Relaxed structures from a DFT study of a free-standing (11-20) film of 10 cation layers cut from wurtzite (P63mc) GaN; with 3 H2O taken up on each face per 29 Å² cell

They can include metastable forms, forms that only their symmetry keeps from distorting, and reference structures, such as a clean host or a free molecule. Many lattices were held, and may come from another functional. Learned potentials proposed many of the starting structures, and made any amorphous part.

A film (20 Ga, 12 H, 20 N and 6 O atoms), relaxed in r2SCAN+rVV10:
58
Lattice="5.1883 0 0 0 5.516 0 0 0 36.1" pbc="T T F"
H 3.055 1.501 7.003
N 2.945 1.651 8
H 2.641 2.616 8.13
H 2.164 1.072 8.298
H 4.339 0.98 8.862
O 1.949 4.239 9.289
H 1.28 4.949 9.305
O 5.09 0.676 9.451
H 4.796 4.121 10.121
Ga 0.038 1.784 10.873
N 4.507 3.582 10.947
Ga 2.571 3.695 10.892
O 1.917 1.932 11.151
N 4.56 0.909 12.493
Ga 0.003 4.588 12.489
N 1.952 4.613 12.493
Ga 2.623 0.906 12.551
Ga 0.013 1.83 14.088
N 1.966 1.837 14.123
Ga 2.6 3.674 14.089
N 4.556 3.669 14.084
Ga 2.607 0.913 15.702
N 4.56 0.911 15.682
Ga 0.01 4.588 15.681
N 1.965 4.591 15.685
Ga 0.012 1.831 17.273
N 1.965 1.833 17.288
Ga 2.605 3.67 17.279
N 4.56 3.669 17.275
Ga 2.606 0.911 18.875
N 4.559 0.91 18.86
Ga 0.011 4.588 18.87
N 1.966 4.589 18.873
Ga 0.013 1.83 20.445
N 1.966 1.831 20.464
Ga 2.605 3.67 20.467
N 4.56 3.669 20.466
N 4.56 0.908 22.026
Ga 2.607 0.909 22.055
Ga 0.009 4.587 22.063
N 1.965 4.587 22.062
Ga 0.026 1.847 23.595
N 1.962 1.832 23.647
Ga 2.605 3.666 23.657
N 4.554 3.656 23.667
O 4.507 0.828 25.003
N 1.925 4.656 25.19
Ga 2.621 0.948 25.253
Ga 5.184 4.588 25.269
H 2.278 4.156 26.018
O 2.218 1.95 26.706
O 4.403 4.234 26.857
H 4.517 3.332 27.209
H 3.008 1.955 27.286
H 0.527 1.688 27.718
H 4.563 0.563 27.932
N 4.77 1.551 28.093
H 4.828 1.683 29.097

A film (20 Ga, 12 H, 20 N and 6 O atoms), relaxed in r2SCAN+rVV10:
58
Lattice="5.1883 0 0 0 5.516 0 0 0 36.1" pbc="T T F"
H 3.073 1.529 6.976
N 2.953 1.664 7.974
H 2.641 2.626 8.113
H 2.175 1.076 8.259
H 4.346 0.991 8.837
O 1.951 4.249 9.266
H 1.284 4.961 9.282
O 5.095 0.686 9.427
H 4.801 4.129 10.097
Ga 0.043 1.792 10.85
N 4.51 3.591 10.923
Ga 2.574 3.703 10.868
O 1.921 1.941 11.129
Ga 2.626 0.914 12.529
N 4.563 0.917 12.469
Ga 0.005 4.596 12.465
N 1.955 4.622 12.47
Ga 0.015 1.838 14.064
N 1.967 1.845 14.1
Ga 2.601 3.681 14.065
N 4.558 3.676 14.059
Ga 2.608 0.921 15.679
N 4.561 0.918 15.657
Ga 0.011 4.596 15.656
N 1.966 4.598 15.662
Ga 0.013 1.838 17.248
N 4.56 3.676 17.25
N 1.965 1.84 17.265
Ga 2.606 3.677 17.255
N 4.56 0.915 18.834
Ga 0.012 4.594 18.844
N 1.966 4.595 18.85
Ga 2.607 0.917 18.851
Ga 0.014 1.834 20.42
N 1.967 1.837 20.442
Ga 2.605 3.676 20.443
N 4.56 3.673 20.438
Ga 2.61 0.918 22.035
N 4.562 0.91 21.999
Ga 0.008 4.59 22.034
N 1.964 4.595 22.04
Ga 0.033 1.842 23.57
N 1.969 1.839 23.63
N 4.55 3.649 23.63
Ga 2.6 3.676 23.634
O 4.516 0.814 24.97
Ga 2.638 0.964 25.249
Ga 5.17 4.568 25.231
N 1.918 4.681 25.176
H 2.207 4.142 26.002
O 2.502 2.071 26.67
H 3.88 3.31 26.817
O 4.55 4.02 26.833
H 1.754 1.765 27.261
H 4.778 1.686 27.85
H 0.045 0.131 27.979
N 0.364 1.089 28.125
H 0.491 1.215 29.124

A film (20 Ga, 12 H, 20 N and 6 O atoms), relaxed in r2SCAN+rVV10:
58
Lattice="5.1883 0 0 0 5.516 0 0 0 36.2" pbc="T T F"
H 3.08 1.538 6.98
N 2.953 1.663 7.978
H 2.631 2.62 8.124
H 2.179 1.063 8.253
H 4.342 0.991 8.847
O 1.951 4.249 9.272
H 1.282 4.96 9.289
O 5.09 0.684 9.439
H 4.799 4.131 10.105
Ga 0.04 1.793 10.859
N 4.509 3.592 10.931
Ga 2.573 3.705 10.875
O 1.919 1.942 11.137
Ga 2.624 0.916 12.537
N 4.561 0.919 12.48
Ga 0.004 4.597 12.474
N 1.953 4.623 12.475
Ga 0.014 1.839 14.077
N 1.967 1.847 14.109
Ga 2.601 3.683 14.07
N 4.557 3.678 14.068
Ga 2.607 0.923 15.689
N 4.561 0.921 15.673
Ga 0.011 4.598 15.665
N 1.966 4.601 15.665
Ga 0.013 1.84 17.266
N 1.966 1.843 17.275
Ga 2.606 3.679 17.256
N 4.561 3.679 17.259
N 1.966 4.6 18.844
Ga 2.607 0.921 18.862
N 4.561 0.921 18.86
Ga 0.013 4.598 18.854
Ga 2.607 3.68 20.431
N 4.561 3.678 20.449
Ga 0.011 1.839 20.455
N 1.966 1.843 20.452
Ga 2.601 0.926 22.048
Ga 0.015 4.597 22.046
N 1.967 4.605 22.011
N 4.558 0.919 22.051
Ga 0.007 1.837 23.645
N 1.955 1.867 23.638
Ga 2.622 3.675 23.585
N 4.56 3.673 23.646
O 1.918 4.708 24.981
N 4.502 0.838 25.185
Ga 2.572 0.957 25.243
Ga 0.037 4.556 25.257
H 4.862 1.319 26.017
O 1.761 1.641 26.714
O 4.978 3.64 26.797
H 0.511 2.983 26.895
H 2.018 1.005 27.431
H 3.304 4.378 27.827
H 1.691 4.381 28.082
N 2.537 4.928 28.221
H 2.699 4.978 29.22
